RbCs5As2 (P3m1)

This crystal was derived from RbK5As2 (P3m1; itself a constructed crystal) by replacing K by Cs.

How was it computed?
The geometry is from PBEsol (VASP, 450 eV cutoff) under symmetry constraints. Values from the machine-learned potential MACE-MPA-0, r2SCAN (VASP) and LDA (GPAW) follow a separate relaxation.

Computing times, on virtual CPUs of a shared Intel Xeon server
Method | k-points | One run
PBEsol (VASP) | 6×6×3 | not given
LDA (GPAW) | 6×6×3 | 1.7 min on 2 CPUs
r2SCAN (VASP) | 6×6×3 | not given
MACE-MPA-0 | n/a | under 1 s on 1 CPU
One run is the wall time to compute the 8-atom cell from scratch, at fixed geometry with those k-points, plus any analysis of its bands, orbitals and charges, which differs between methods.

The density of states is a broadened average over interpolated bands, and can be 20% or more from the value at the Fermi level itself.

What does the calculation predict?
Property | PBEsol | MACE-MPA-0 | r2SCAN | LDA
Band gap (eV) | 0.00 | n/a | 0.11 | 0.00
Formation energy (eV/atom) | −0.282 | −0.246 | −0.404 | −0.351
Volume per atom (Å³) | 45.84 | 48.70 | 48.27 | 42.60
Bulk modulus (GPa) | 11 | 10 | 11 | n/a
Density of states at E_F (states/eV per atom) | 0.47 | n/a | n/a | 0.41
Shear modulus (GPa) | 3 | 3 | 3 | n/a
Debye temperature from elasticity (K) | 84 | 76 | 84 | n/a

It has no band gap in PBEsol, and the states at the Fermi level are mainly As p. BEEF-vdW in the program VASP disagrees on the density of states at E_F, giving 0.71 states/eV per atom.

What is known of its stability?
At 0 K, PBEsol finds no imaginary vibration at the zone centre, though MACE-MPA-0 finds a vibration that is very soft or unstable.

Where are the atoms?
The crystal is trigonal (P3m1). Its primitive cell in fractional coordinates:
a, b, c = 6.218, 6.218, 10.952 Å; α, β, γ = 90°, 90°, 120°
Cs 0 0 0.331
Cs 0.3333 0.6667 0.4966
Cs 0.3333 0.6667 0.8349
Cs 0.6667 0.3333 0.1694
Cs 0.6667 0.3333 0.6729
As 0 0 0.667
As 0.3333 0.6667 0.1622
Rb 0 0 0.9911